Relaxed structures from a DFT study of an adlayer of CH3 on Si-terminated IrSi(011) (axes b < a < c)

They can include metastable forms and reference structures, such as a clean host or a free molecule. Learned potentials proposed many of the starting structures, and made any amorphous part.

A slab (CH3Ir48Si48), relaxed in rev-vdW-DF2 with the first 48 atoms held:
100
Lattice="13.176 0 0 -5.5698 11.9409 0 0 0 25" pbc="T T F"
Si 6.923 2.416 6
Si -0.296 2.818 6
Si 2.237 5.401 6
Si 8.194 5.803 6
Si -2.449 8.386 6
Si 3.507 8.788 6
Si 6.04 11.371 6
Si -1.179 11.774 6
Ir 0.398 0.6 6.788
Ir 4.62 2.107 6.788
Ir 8.888 3.585 6.788
Ir -0.066 5.092 6.788
Ir 4.201 6.571 6.788
Ir 8.423 8.078 6.788
Ir -0.485 9.556 6.788
Ir 3.737 11.063 6.788
Ir 6.696 0.194 7.05
Ir 10.963 1.672 7.05
Ir 2.009 3.179 7.05
Ir 6.277 4.657 7.05
Ir -2.677 6.164 7.05
Ir 1.59 7.643 7.05
Ir 5.812 9.15 7.05
Ir -3.096 10.628 7.05
Si 2.703 0.961 7.837
Si 8.66 1.364 7.837
Si 11.193 3.947 7.837
Si 3.973 4.349 7.837
Si 6.506 6.932 7.837
Si -0.713 7.334 7.837
Si 1.82 9.917 7.837
Si 7.777 10.319 7.837
Si 12.434 0.724 8.916
Si 5.215 1.126 8.916
Si 7.747 3.709 8.916
Si 0.528 4.111 8.916
Si 3.061 6.694 8.916
Si 9.018 7.096 8.916
Si -1.625 9.68 8.916
Si 4.331 10.082 8.916
Ir 10.131 0.415 9.704
Ir 1.222 1.894 9.704
Ir 5.444 3.401 9.704
Ir 9.712 4.879 9.704
Ir 0.758 6.386 9.704
Ir 5.025 7.864 9.704
Ir -3.929 9.371 9.704
Ir 0.339 10.849 9.704
Ir 7.523 1.504 9.912
Ir -1.375 2.976 9.91
Ir 2.839 4.488 9.914
Ir 7.111 5.956 9.906
Ir -1.851 7.478 9.906
Ir 2.427 8.947 9.911
Ir 6.635 10.459 9.903
Ir -2.257 11.931 9.89
Si 3.51 2.268 10.748
Si 9.505 2.651 10.742
Si -1.172 5.259 10.737
Si 7.32 8.246 10.729
Si 0.129 8.624 10.735
Si 2.624 11.23 10.745
Si -4.55 11.603 10.72
Si 4.815 5.638 10.751
Si 0.115 2.139 11.888
Si 6.14 2.505 11.888
Si 8.594 5.125 11.879
Si 1.463 5.483 11.885
Si 3.915 8.121 11.887
Si -3.283 8.498 11.932
Si -0.766 11.112 11.875
Si 5.248 11.45 11.876
Ir 5.984 9.238 12.549
Ir -3.074 10.826 12.523
Ir 6.85 0.294 12.604
Ir 10.985 1.851 12.58
Ir 2.158 3.266 12.601
Ir 6.289 4.844 12.594
Ir -2.525 6.263 12.567
Ir 1.604 7.829 12.579
Ir 4.2 1.353 12.811
Ir 8.38 2.888 12.807
Ir -0.485 4.338 12.8
Ir 3.691 5.884 12.816
Ir 7.999 7.309 12.755
Ir -1.01 8.86 12.789
Ir 3.316 10.309 12.805
Ir 7.481 11.803 12.755
Si 9.106 0.65 13.413
Si 1.852 1.025 13.412
Si 4.411 3.635 13.41
Si 10.359 4.05 13.405
Si -0.277 6.625 13.396
Si 5.68 7.049 13.426
Si 0.971 10.015 13.412
Si 8.212 9.602 13.653
C 8.458 9.505 15.521
H -3.757 9.013 15.737
H 7.649 8.922 15.985
H -4.702 10.515 15.958

A slab (C4H12Ir48Si48), relaxed in rev-vdW-DF2 with the first 48 atoms held:
112
Lattice="13.176 0 0 -5.5698 11.9409 0 0 0 25" pbc="T T F"
Si 6.923 2.416 6
Si -0.296 2.818 6
Si 2.237 5.401 6
Si 8.194 5.803 6
Si -2.449 8.386 6
Si 3.507 8.788 6
Si 6.04 11.371 6
Si -1.179 11.774 6
Ir 0.398 0.6 6.788
Ir 4.62 2.107 6.788
Ir 8.888 3.585 6.788
Ir -0.066 5.092 6.788
Ir 4.201 6.571 6.788
Ir 8.423 8.078 6.788
Ir -0.485 9.556 6.788
Ir 3.737 11.063 6.788
Ir 6.696 0.194 7.05
Ir 10.963 1.672 7.05
Ir 2.009 3.179 7.05
Ir 6.277 4.657 7.05
Ir -2.677 6.164 7.05
Ir 1.59 7.643 7.05
Ir 5.812 9.15 7.05
Ir -3.096 10.628 7.05
Si 2.703 0.961 7.837
Si 8.66 1.364 7.837
Si 11.193 3.947 7.837
Si 3.973 4.349 7.837
Si 6.506 6.932 7.837
Si -0.713 7.334 7.837
Si 1.82 9.917 7.837
Si 7.777 10.319 7.837
Si 12.434 0.724 8.916
Si 5.215 1.126 8.916
Si 7.747 3.709 8.916
Si 0.528 4.111 8.916
Si 3.061 6.694 8.916
Si 9.018 7.096 8.916
Si -1.625 9.68 8.916
Si 4.331 10.082 8.916
Ir 10.131 0.415 9.704
Ir 1.222 1.894 9.704
Ir 5.444 3.401 9.704
Ir 9.712 4.879 9.704
Ir 0.758 6.386 9.704
Ir 5.025 7.864 9.704
Ir -3.929 9.371 9.704
Ir 0.339 10.849 9.704
Ir 7.521 1.51 9.907
Ir -1.369 2.976 9.907
Ir 2.828 4.484 9.887
Ir 7.114 5.952 9.887
Ir -1.852 7.48 9.907
Ir 2.434 8.947 9.907
Ir 6.631 10.454 9.886
Ir -2.259 11.923 9.887
Si 3.504 2.272 10.725
Si 9.508 2.649 10.725
Si -1.177 5.258 10.725
Si 4.822 5.628 10.723
Si 7.307 8.242 10.726
Si 0.135 8.619 10.724
Si 2.626 11.229 10.726
Si -4.551 11.599 10.721
Si 0.158 2.097 11.947
Si 6.079 2.523 11.948
Si 8.582 5.114 11.869
Si 1.45 5.461 11.869
Si 3.961 8.067 11.947
Si -3.294 8.491 11.947
Si -0.789 11.084 11.868
Si 5.251 11.432 11.868
Ir 2.186 3.256 12.522
Ir 6.273 4.851 12.52
Ir 5.988 9.228 12.522
Ir -3.099 10.82 12.514
Ir 6.834 0.281 12.56
Ir 10.984 1.834 12.557
Ir -2.539 6.251 12.558
Ir 1.611 7.804 12.557
Ir 4.167 1.315 12.737
Ir 3.678 5.823 12.734
Ir 7.969 7.285 12.737
Ir 7.479 11.793 12.733
Ir 8.362 2.871 12.779
Ir -0.49 4.313 12.779
Ir -1.011 8.841 12.779
Ir 3.313 10.284 12.78
Si 9.095 0.632 13.38
Si 10.346 4.031 13.379
Si -0.278 6.602 13.379
Si 0.973 10.001 13.379
Si 1.86 1.017 13.645
Si 4.382 3.608 13.648
Si 5.665 6.997 13.648
Si 8.189 9.581 13.645
C 1.695 1.174 15.527
C 4.628 3.539 15.523
C 5.481 7.165 15.525
C 8.429 9.513 15.524
H 5.705 3.478 15.742
H 1.611 2.234 15.808
H 4.415 7.17 15.797
H -3.783 9.967 15.793
H 0.804 0.64 15.887
H 5.939 8.098 15.88
H 8.413 8.474 15.884
H 2.584 0.746 16.016
H 4.127 2.665 15.96
H 4.227 4.452 15.991
H 5.968 6.314 16.025
H 7.623 10.074 16.025

A slab (C4H12Ir48Si48), relaxed in rev-vdW-DF2 with the first 48 atoms held:
112
Lattice="13.176 0 0 -5.5698 11.9409 0 0 0 25" pbc="T T F"
Si 6.923 2.416 6
Si -0.296 2.818 6
Si 2.237 5.401 6
Si 8.194 5.803 6
Si -2.449 8.386 6
Si 3.507 8.788 6
Si 6.04 11.371 6
Si -1.179 11.774 6
Ir 0.398 0.6 6.788
Ir 4.62 2.107 6.788
Ir 8.888 3.585 6.788
Ir -0.066 5.092 6.788
Ir 4.201 6.571 6.788
Ir 8.423 8.078 6.788
Ir -0.485 9.556 6.788
Ir 3.737 11.063 6.788
Ir 6.696 0.194 7.05
Ir 10.963 1.672 7.05
Ir 2.009 3.179 7.05
Ir 6.277 4.657 7.05
Ir -2.677 6.164 7.05
Ir 1.59 7.643 7.05
Ir 5.812 9.15 7.05
Ir -3.096 10.628 7.05
Si 2.703 0.961 7.837
Si 8.66 1.364 7.837
Si 11.193 3.947 7.837
Si 3.973 4.349 7.837
Si 6.506 6.932 7.837
Si -0.713 7.334 7.837
Si 1.82 9.917 7.837
Si 7.777 10.319 7.837
Si 12.434 0.724 8.916
Si 5.215 1.126 8.916
Si 7.747 3.709 8.916
Si 0.528 4.111 8.916
Si 3.061 6.694 8.916
Si 9.018 7.096 8.916
Si -1.625 9.68 8.916
Si 4.331 10.082 8.916
Ir 10.131 0.415 9.704
Ir 1.222 1.894 9.704
Ir 5.444 3.401 9.704
Ir 9.712 4.879 9.704
Ir 0.758 6.386 9.704
Ir 5.025 7.864 9.704
Ir -3.929 9.371 9.704
Ir 0.339 10.849 9.704
Ir 7.509 1.501 9.878
Ir -1.377 2.966 9.905
Ir 2.828 4.484 9.905
Ir 7.117 5.947 9.878
Ir -1.863 7.472 9.878
Ir 2.426 8.937 9.905
Ir 6.632 10.454 9.905
Ir -2.255 11.918 9.878
Si 3.513 2.264 10.71
Si 9.498 2.648 10.71
Si -1.184 5.255 10.705
Si 4.822 5.626 10.705
Si 7.316 8.234 10.71
Si 0.125 8.618 10.71
Si 2.619 11.226 10.705
Si -4.551 11.597 10.705
Si 0.073 2.08 11.889
Si 6.055 2.479 11.928
Si 8.618 5.043 11.928
Si 1.413 5.424 11.889
Si 3.877 8.051 11.889
Si -3.318 8.45 11.928
Si -0.754 11.013 11.928
Si 5.216 11.394 11.889
Ir 6.832 0.251 12.495
Ir 10.928 1.803 12.519
Ir 2.143 3.202 12.519
Ir 6.271 4.805 12.495
Ir -2.541 6.222 12.495
Ir 1.555 7.773 12.519
Ir 5.946 9.173 12.519
Ir -3.102 10.776 12.495
Ir 4.165 1.277 12.721
Ir 8.328 2.822 12.721
Ir -0.546 4.262 12.731
Ir 3.651 5.785 12.731
Ir 7.969 7.248 12.721
Ir -1.045 8.793 12.721
Ir 3.257 10.232 12.731
Ir 7.454 11.755 12.731
Si 9.047 0.588 13.393
Si 1.836 0.985 13.393
Si -0.326 6.558 13.393
Si 5.64 6.955 13.393
Si 4.377 3.568 13.626
Si 10.315 3.982 13.626
Si 8.18 9.538 13.626
Si 0.942 9.952 13.626
C 4.615 3.488 15.496
C 10.141 4.164 15.497
C 8.417 9.458 15.497
C 0.769 10.134 15.497
H 5.587 3.022 15.72
H 9.302 4.841 15.72
H -3.786 8.993 15.72
H -0.071 10.81 15.72
H 4.603 4.5 15.928
H -2.116 4.588 15.928
H -4.772 10.47 15.929
H 1.687 10.559 15.928
H 3.817 2.887 15.959
H 9.941 3.186 15.959
H 7.62 8.856 15.958
H 0.57 9.155 15.959

A slab (C4H12Ir48Si48), relaxed in rev-vdW-DF2 with the first 48 atoms held:
112
Lattice="13.176 0 0 -5.5698 11.9409 0 0 0 25" pbc="T T F"
Si 6.923 2.416 6
Si -0.296 2.818 6
Si 2.237 5.401 6
Si 8.194 5.803 6
Si -2.449 8.386 6
Si 3.507 8.788 6
Si 6.04 11.371 6
Si -1.179 11.774 6
Ir 0.398 0.6 6.788
Ir 4.62 2.107 6.788
Ir 8.888 3.585 6.788
Ir -0.066 5.092 6.788
Ir 4.201 6.571 6.788
Ir 8.423 8.078 6.788
Ir -0.485 9.556 6.788
Ir 3.737 11.063 6.788
Ir 6.696 0.194 7.05
Ir 10.963 1.672 7.05
Ir 2.009 3.179 7.05
Ir 6.277 4.657 7.05
Ir -2.677 6.164 7.05
Ir 1.59 7.643 7.05
Ir 5.812 9.15 7.05
Ir -3.096 10.628 7.05
Si 2.703 0.961 7.837
Si 8.66 1.364 7.837
Si 11.193 3.947 7.837
Si 3.973 4.349 7.837
Si 6.506 6.932 7.837
Si -0.713 7.334 7.837
Si 1.82 9.917 7.837
Si 7.777 10.319 7.837
Si 12.434 0.724 8.916
Si 5.215 1.126 8.916
Si 7.747 3.709 8.916
Si 0.528 4.111 8.916
Si 3.061 6.694 8.916
Si 9.018 7.096 8.916
Si -1.625 9.68 8.916
Si 4.331 10.082 8.916
Ir 10.131 0.415 9.704
Ir 1.222 1.894 9.704
Ir 5.444 3.401 9.704
Ir 9.712 4.879 9.704
Ir 0.758 6.386 9.704
Ir 5.025 7.864 9.704
Ir -3.929 9.371 9.704
Ir 0.339 10.849 9.704
Ir 7.509 1.503 9.883
Ir -1.369 2.973 9.883
Ir 2.826 4.484 9.888
Ir 7.117 5.958 9.887
Ir -1.856 7.465 9.908
Ir 2.427 8.934 9.896
Ir 6.632 10.457 9.903
Ir -2.256 11.919 9.891
Si 3.503 2.269 10.705
Si 9.503 2.645 10.696
Si -1.179 5.246 10.74
Si 4.819 5.626 10.706
Si 7.312 8.235 10.737
Si 0.134 8.62 10.719
Si 2.617 11.23 10.707
Si -4.553 11.609 10.709
Si 0.149 2.091 11.933
Si 6.063 2.482 11.93
Si 8.593 5.102 11.885
Si 1.426 5.443 11.878
Si 3.889 8.058 11.884
Si -3.257 8.423 11.887
Si -0.749 11.024 11.928
Si 5.178 11.434 11.941
Ir 6.848 0.262 12.492
Ir 10.972 1.829 12.473
Ir 2.185 3.237 12.514
Ir 6.285 4.809 12.493
Ir 1.575 7.79 12.528
Ir -3.11 10.783 12.509
Ir -2.537 6.208 12.594
Ir 5.931 9.199 12.557
Ir 4.157 1.274 12.701
Ir 8.338 2.812 12.722
Ir 3.664 5.79 12.74
Ir -1.023 8.809 12.736
Ir 3.256 10.243 12.711
Ir 7.451 11.8 12.717
Ir -0.492 4.29 12.791
Ir 7.984 7.293 12.8
Si 10.322 3.96 13.382
Si -0.278 6.585 13.415
Si 5.636 6.957 13.389
Si 8.197 9.592 13.386
Si 9.048 0.603 13.616
Si 1.858 1.005 13.627
Si 4.377 3.564 13.634
Si 0.97 9.978 13.631
C 9.337 0.562 15.482
C 1.699 1.094 15.509
C 4.679 3.504 15.498
C 0.795 10.097 15.51
H 5.493 2.796 15.717
H 4.621 11.845 15.707
H 1.163 2.011 15.798
H 0.34 11.061 15.786
H 1.146 0.222 15.885
H 9.563 1.572 15.853
H 4.968 4.499 15.866
H 0.162 9.281 15.889
H 8.449 0.178 16.005
H 2.697 1.107 15.974
H 3.772 3.176 16.025
H 1.786 10.025 15.985

A slab (C4H12Ir48Si48), relaxed in rev-vdW-DF2 with the first 48 atoms held:
112
Lattice="13.176 0 0 -5.5698 11.9409 0 0 0 25" pbc="T T F"
Si 6.923 2.416 6
Si -0.296 2.818 6
Si 2.237 5.401 6
Si 8.194 5.803 6
Si -2.449 8.386 6
Si 3.507 8.788 6
Si 6.04 11.371 6
Si -1.179 11.774 6
Ir 0.398 0.6 6.788
Ir 4.62 2.107 6.788
Ir 8.888 3.585 6.788
Ir -0.066 5.092 6.788
Ir 4.201 6.571 6.788
Ir 8.423 8.078 6.788
Ir -0.485 9.556 6.788
Ir 3.737 11.063 6.788
Ir 6.696 0.194 7.05
Ir 10.963 1.672 7.05
Ir 2.009 3.179 7.05
Ir 6.277 4.657 7.05
Ir -2.677 6.164 7.05
Ir 1.59 7.643 7.05
Ir 5.812 9.15 7.05
Ir -3.096 10.628 7.05
Si 2.703 0.961 7.837
Si 8.66 1.364 7.837
Si 11.193 3.947 7.837
Si 3.973 4.349 7.837
Si 6.506 6.932 7.837
Si -0.713 7.334 7.837
Si 1.82 9.917 7.837
Si 7.777 10.319 7.837
Si 12.434 0.724 8.916
Si 5.215 1.126 8.916
Si 7.747 3.709 8.916
Si 0.528 4.111 8.916
Si 3.061 6.694 8.916
Si 9.018 7.096 8.916
Si -1.625 9.68 8.916
Si 4.331 10.082 8.916
Ir 10.131 0.415 9.704
Ir 1.222 1.894 9.704
Ir 5.444 3.401 9.704
Ir 9.712 4.879 9.704
Ir 0.758 6.386 9.704
Ir 5.025 7.864 9.704
Ir -3.929 9.371 9.704
Ir 0.339 10.849 9.704
Ir 7.513 1.502 9.903
Ir -1.371 2.963 9.875
Ir 2.822 4.488 9.885
Ir 7.116 5.957 9.888
Ir -1.857 7.469 9.907
Ir 2.429 8.935 9.881
Ir 6.631 10.455 9.903
Ir -2.26 11.918 9.895
Si 3.497 2.275 10.706
Si 9.505 2.646 10.697
Si -1.175 5.25 10.715
Si 4.812 5.629 10.699
Si 7.308 8.235 10.737
Si 0.134 8.612 10.708
Si 2.627 11.226 10.717
Si -4.557 11.608 10.71
Si 0.139 2.07 11.929
Si 6.055 2.468 11.937
Si 8.582 5.094 11.885
Si 1.372 5.464 11.927
Si 3.893 8.064 11.882
Si -3.265 8.414 11.884
Si -0.805 11.039 11.885
Si 5.175 11.43 11.936
Ir 6.82 0.233 12.519
Ir 10.958 1.827 12.477
Ir 2.165 3.241 12.505
Ir 6.271 4.803 12.478
Ir -2.53 6.193 12.544
Ir 1.583 7.792 12.499
Ir -3.124 10.772 12.511
Ir 5.933 9.192 12.572
Ir 4.136 1.281 12.705
Ir 8.328 2.81 12.717
Ir -0.512 4.267 12.726
Ir 3.644 5.788 12.727
Ir -1.031 8.775 12.735
Ir 3.275 10.255 12.737
Ir 7.443 11.788 12.719
Ir 7.978 7.283 12.794
Si 10.323 3.967 13.392
Si 5.622 6.944 13.387
Si 8.194 9.578 13.397
Si 0.95 9.951 13.402
Si 9.06 0.612 13.619
Si 1.841 1.005 13.627
Si 4.36 3.575 13.624
Si -0.3 6.557 13.637
C 9.293 0.545 15.491
C 1.666 1.115 15.506
C 4.646 3.526 15.492
C -0.049 6.471 15.505
H 10.241 0.033 15.721
H 5.415 2.775 15.73
H 0.929 6.011 15.719
H 1.102 2.021 15.777
H 4.988 4.508 15.849
H 1.132 0.233 15.89
H 9.331 1.561 15.911
H -0.064 7.481 15.941
H 2.658 1.161 15.979
H 3.716 3.257 16.014
H -0.839 5.862 15.97
H 2.898 11.929 15.958

A slab (C8H24Ir48Si48), relaxed in rev-vdW-DF2 with the first 48 atoms held:
128
Lattice="13.176 0 0 -5.5698 11.9409 0 0 0 25" pbc="T T F"
Si 6.923 2.416 6
Si -0.296 2.818 6
Si 2.237 5.401 6
Si 8.194 5.803 6
Si -2.449 8.386 6
Si 3.507 8.788 6
Si 6.04 11.371 6
Si -1.179 11.774 6
Ir 0.398 0.6 6.788
Ir 4.62 2.107 6.788
Ir 8.888 3.585 6.788
Ir -0.066 5.092 6.788
Ir 4.201 6.571 6.788
Ir 8.423 8.078 6.788
Ir -0.485 9.556 6.788
Ir 3.737 11.063 6.788
Ir 6.696 0.194 7.05
Ir 10.963 1.672 7.05
Ir 2.009 3.179 7.05
Ir 6.277 4.657 7.05
Ir -2.677 6.164 7.05
Ir 1.59 7.643 7.05
Ir 5.812 9.15 7.05
Ir -3.096 10.628 7.05
Si 2.703 0.961 7.837
Si 8.66 1.364 7.837
Si 11.193 3.947 7.837
Si 3.973 4.349 7.837
Si 6.506 6.932 7.837
Si -0.713 7.334 7.837
Si 1.82 9.917 7.837
Si 7.777 10.319 7.837
Si 12.434 0.724 8.916
Si 5.215 1.126 8.916
Si 7.747 3.709 8.916
Si 0.528 4.111 8.916
Si 3.061 6.694 8.916
Si 9.018 7.096 8.916
Si -1.625 9.68 8.916
Si 4.331 10.082 8.916
Ir 10.131 0.415 9.704
Ir 1.222 1.894 9.704
Ir 5.444 3.401 9.704
Ir 9.712 4.879 9.704
Ir 0.758 6.386 9.704
Ir 5.025 7.864 9.704
Ir -3.929 9.371 9.704
Ir 0.339 10.849 9.704
Ir 7.508 1.505 9.88
Ir -1.369 2.961 9.881
Ir 2.821 4.489 9.88
Ir 7.12 5.946 9.88
Ir -1.865 7.475 9.88
Ir 2.434 8.931 9.88
Ir 6.625 10.461 9.88
Ir -2.253 11.917 9.88
Si 3.499 2.274 10.696
Si 9.512 2.639 10.698
Si -1.188 5.259 10.696
Si 4.826 5.624 10.698
Si 7.302 8.244 10.694
Si 0.139 8.61 10.698
Si 2.616 11.229 10.694
Si -4.547 11.595 10.698
Si 0.13 2.052 11.941
Si 6.047 2.477 11.94
Si 8.621 5.035 11.94
Si 1.361 5.461 11.94
Si 3.933 8.02 11.94
Si -3.325 8.447 11.941
Si -0.755 11.007 11.941
Si 5.164 11.433 11.94
Ir 6.834 0.248 12.472
Ir 10.952 1.821 12.479
Ir 2.149 3.233 12.478
Ir 6.268 4.806 12.478
Ir -2.537 6.218 12.477
Ir 1.58 7.79 12.477
Ir 5.951 9.204 12.473
Ir -3.108 10.776 12.479
Ir 4.138 1.266 12.687
Ir 8.327 2.794 12.691
Ir -0.549 4.252 12.687
Ir 3.641 5.778 12.69
Ir 7.941 7.234 12.685
Ir -1.046 8.764 12.69
Ir 3.255 10.22 12.685
Ir 7.444 11.75 12.69
Si 9.034 0.581 13.603
Si 1.834 0.972 13.606
Si 4.356 3.572 13.605
Si 10.324 3.957 13.606
Si -0.33 6.557 13.605
Si 5.64 6.945 13.602
Si 8.151 9.536 13.603
Si 0.953 9.931 13.602
C 9.26 0.5 15.485
C 1.665 1.175 15.48
C 4.597 3.49 15.483
C 10.16 4.159 15.481
C -0.091 6.472 15.483
C 5.479 7.14 15.483
C 8.375 9.455 15.485
C 0.795 10.127 15.483
H 1.08 2.085 15.688
H 9.637 5.104 15.694
H 5.474 8.208 15.747
H 0.785 11.195 15.745
H 10.259 0.874 15.756
H 5.016 2.511 15.764
H 5.284 4.277 15.822
H 0.362 5.507 15.757
H 4.548 6.68 15.845
H 0.568 7.28 15.829
H 8.252 8.425 15.848
H -0.132 9.662 15.848
H -3.795 9.81 15.755
H 3.586 11.408 15.846
H 1.152 0.315 15.929
H 2.656 1.284 15.945
H 9.59 3.33 15.923
H 11.155 4.198 15.95
H 8.501 1.125 15.982
H 3.629 3.617 15.992
H -1.064 6.561 15.991
H 6.332 6.658 15.987
H 1.652 9.65 15.985
H 7.628 10.095 15.981

A slab (C8H24Ir48Si48), relaxed in rev-vdW-DF2 with the first 48 atoms held:
128
Lattice="13.176 0 0 -5.5698 11.9409 0 0 0 25" pbc="T T F"
Si 6.923 2.416 6
Si -0.296 2.818 6
Si 2.237 5.401 6
Si 8.194 5.803 6
Si -2.449 8.386 6
Si 3.507 8.788 6
Si 6.04 11.371 6
Si -1.179 11.774 6
Ir 0.398 0.6 6.788
Ir 4.62 2.107 6.788
Ir 8.888 3.585 6.788
Ir -0.066 5.092 6.788
Ir 4.201 6.571 6.788
Ir 8.423 8.078 6.788
Ir -0.485 9.556 6.788
Ir 3.737 11.063 6.788
Ir 6.696 0.194 7.05
Ir 10.963 1.672 7.05
Ir 2.009 3.179 7.05
Ir 6.277 4.657 7.05
Ir -2.677 6.164 7.05
Ir 1.59 7.643 7.05
Ir 5.812 9.15 7.05
Ir -3.096 10.628 7.05
Si 2.703 0.961 7.837
Si 8.66 1.364 7.837
Si 11.193 3.947 7.837
Si 3.973 4.349 7.837
Si 6.506 6.932 7.837
Si -0.713 7.334 7.837
Si 1.82 9.917 7.837
Si 7.777 10.319 7.837
Si 12.434 0.724 8.916
Si 5.215 1.126 8.916
Si 7.747 3.709 8.916
Si 0.528 4.111 8.916
Si 3.061 6.694 8.916
Si 9.018 7.096 8.916
Si -1.625 9.68 8.916
Si 4.331 10.082 8.916
Ir 10.131 0.415 9.704
Ir 1.222 1.894 9.704
Ir 5.444 3.401 9.704
Ir 9.712 4.879 9.704
Ir 0.758 6.386 9.704
Ir 5.025 7.864 9.704
Ir -3.929 9.371 9.704
Ir 0.339 10.849 9.704
Ir 7.507 1.504 9.88
Ir -1.368 2.962 9.88
Ir 2.822 4.49 9.881
Ir 7.12 5.946 9.88
Ir -1.866 7.474 9.88
Ir 2.434 8.932 9.881
Ir 6.625 10.46 9.881
Ir -2.253 11.917 9.88
Si 3.499 2.273 10.694
Si 9.512 2.64 10.694
Si -1.188 5.259 10.698
Si 4.827 5.624 10.698
Si 7.302 8.244 10.696
Si 0.14 8.61 10.696
Si 2.615 11.229 10.698
Si -4.546 11.594 10.698
Si 0.13 2.05 11.94
Si 6.047 2.476 11.94
Si 8.619 5.036 11.941
Si 1.362 5.464 11.94
Si 3.933 8.021 11.941
Si -3.325 8.446 11.94
Si -0.754 11.005 11.94
Si 5.165 11.432 11.941
Ir 6.834 0.248 12.478
Ir 10.953 1.821 12.473
Ir 2.149 3.234 12.474
Ir 6.266 4.805 12.479
Ir -2.538 6.217 12.479
Ir 1.581 7.793 12.477
Ir 5.953 9.204 12.477
Ir -3.106 10.776 12.479
Ir 4.137 1.264 12.685
Ir 8.328 2.792 12.686
Ir -0.547 4.25 12.69
Ir 3.641 5.779 12.691
Ir 7.94 7.236 12.687
Ir -1.044 8.762 12.687
Ir 3.256 10.221 12.691
Ir 7.444 11.749 12.691
Si 9.037 0.583 13.603
Si 1.835 0.974 13.603
Si 4.352 3.567 13.603
Si 10.325 3.957 13.603
Si -0.337 6.551 13.605
Si 5.637 6.943 13.605
Si 8.16 9.541 13.604
Si 0.953 9.935 13.605
C 9.286 0.528 15.482
C 1.667 1.19 15.48
C 4.587 3.474 15.484
C 10.158 4.126 15.485
C -0.075 6.484 15.48
C 5.46 7.155 15.478
C 8.406 9.445 15.482
C 0.769 10.114 15.483
H 10.305 0.862 15.727
H 1.431 2.242 15.702
H 1.005 6.439 15.687
H 4.96 8.116 15.68
H 4.715 2.428 15.8
H 9.2 3.707 15.827
H 5.476 4.045 15.785
H 10.205 5.186 15.774
H 8.812 8.458 15.753
H -0.296 10.069 15.759
H -4.068 10.219 15.822
H 1.181 11.073 15.825
H 0.866 0.555 15.884
H -0.558 5.601 15.92
H 4.862 6.346 15.918
H 3.574 11.45 15.871
H 2.615 0.933 15.98
H 8.569 1.201 15.979
H 10.976 3.584 15.985
H 3.703 3.889 15.995
H 6.451 7.171 15.958
H -0.484 7.39 15.955
H 1.299 9.294 15.992
H 7.443 9.581 15.996

A slab (C8H24Ir48Si48), relaxed in rev-vdW-DF2 with the first 48 atoms held:
128
Lattice="13.176 0 0 -5.5698 11.9409 0 0 0 25" pbc="T T F"
Si 6.923 2.416 6
Si -0.296 2.818 6
Si 2.237 5.401 6
Si 8.194 5.803 6
Si -2.449 8.386 6
Si 3.507 8.788 6
Si 6.04 11.371 6
Si -1.179 11.774 6
Ir 0.398 0.6 6.788
Ir 4.62 2.107 6.788
Ir 8.888 3.585 6.788
Ir -0.066 5.092 6.788
Ir 4.201 6.571 6.788
Ir 8.423 8.078 6.788
Ir -0.485 9.556 6.788
Ir 3.737 11.063 6.788
Ir 6.696 0.194 7.05
Ir 10.963 1.672 7.05
Ir 2.009 3.179 7.05
Ir 6.277 4.657 7.05
Ir -2.677 6.164 7.05
Ir 1.59 7.643 7.05
Ir 5.812 9.15 7.05
Ir -3.096 10.628 7.05
Si 2.703 0.961 7.837
Si 8.66 1.364 7.837
Si 11.193 3.947 7.837
Si 3.973 4.349 7.837
Si 6.506 6.932 7.837
Si -0.713 7.334 7.837
Si 1.82 9.917 7.837
Si 7.777 10.319 7.837
Si 12.434 0.724 8.916
Si 5.215 1.126 8.916
Si 7.747 3.709 8.916
Si 0.528 4.111 8.916
Si 3.061 6.694 8.916
Si 9.018 7.096 8.916
Si -1.625 9.68 8.916
Si 4.331 10.082 8.916
Ir 10.131 0.415 9.704
Ir 1.222 1.894 9.704
Ir 5.444 3.401 9.704
Ir 9.712 4.879 9.704
Ir 0.758 6.386 9.704
Ir 5.025 7.864 9.704
Ir -3.929 9.371 9.704
Ir 0.339 10.849 9.704
Ir 7.507 1.503 9.88
Ir -1.369 2.962 9.88
Ir 2.821 4.49 9.88
Ir 7.12 5.947 9.88
Ir -1.866 7.474 9.88
Ir 2.435 8.933 9.881
Ir 6.624 10.46 9.881
Ir -2.253 11.917 9.88
Si 3.5 2.273 10.694
Si 9.512 2.64 10.694
Si -1.188 5.259 10.698
Si 4.827 5.624 10.697
Si 7.302 8.244 10.696
Si 0.14 8.61 10.695
Si 2.615 11.229 10.698
Si -4.546 11.594 10.697
Si 0.129 2.05 11.94
Si 6.048 2.476 11.941
Si 8.618 5.035 11.941
Si 1.362 5.463 11.94
Si 3.933 8.021 11.94
Si -3.325 8.446 11.94
Si -0.754 11.004 11.94
Si 5.165 11.432 11.94
Ir 6.834 0.247 12.479
Ir 10.953 1.822 12.474
Ir 2.148 3.233 12.473
Ir 6.266 4.805 12.478
Ir -2.539 6.217 12.479
Ir 1.581 7.793 12.475
Ir 5.952 9.204 12.477
Ir -3.106 10.775 12.477
Ir 4.138 1.263 12.686
Ir 8.328 2.791 12.686
Ir -0.547 4.25 12.69
Ir 3.641 5.779 12.69
Ir 7.94 7.236 12.688
Ir -1.044 8.761 12.686
Ir 3.256 10.22 12.691
Ir 7.444 11.749 12.689
Si 9.037 0.581 13.604
Si 1.836 0.973 13.602
Si 4.349 3.567 13.603
Si 10.325 3.961 13.603
Si -0.336 6.551 13.604
Si 5.638 6.941 13.605
Si 8.159 9.541 13.604
Si 0.952 9.932 13.604
C 9.302 0.517 15.479
C 1.677 1.173 15.482
C 4.571 3.487 15.485
C 10.148 4.134 15.484
C -0.071 6.487 15.479
C 5.471 7.146 15.48
C 8.397 9.455 15.483
C 0.77 10.108 15.484
H 10.379 0.605 15.691
H 1.567 2.24 15.73
H 1.006 6.581 15.691
H 4.97 8.104 15.692
H 4.559 2.445 15.833
H 5.53 3.946 15.77
H 9.118 3.9 15.791
H 10.385 5.161 15.799
H 8.795 8.468 15.765
H -0.264 9.884 15.786
H -4.076 10.228 15.822
H 1.014 11.133 15.799
H 0.803 0.627 15.864
H -0.434 5.54 15.902
H 4.879 6.331 15.919
H 3.365 11.512 15.902
H 2.582 0.79 15.981
H 8.78 1.355 15.968
H 10.832 3.437 15.992
H 3.754 4.033 15.983
H 6.465 7.161 15.953
H -0.595 7.323 15.968
H 1.445 9.404 15.996
H 7.43 9.601 15.991
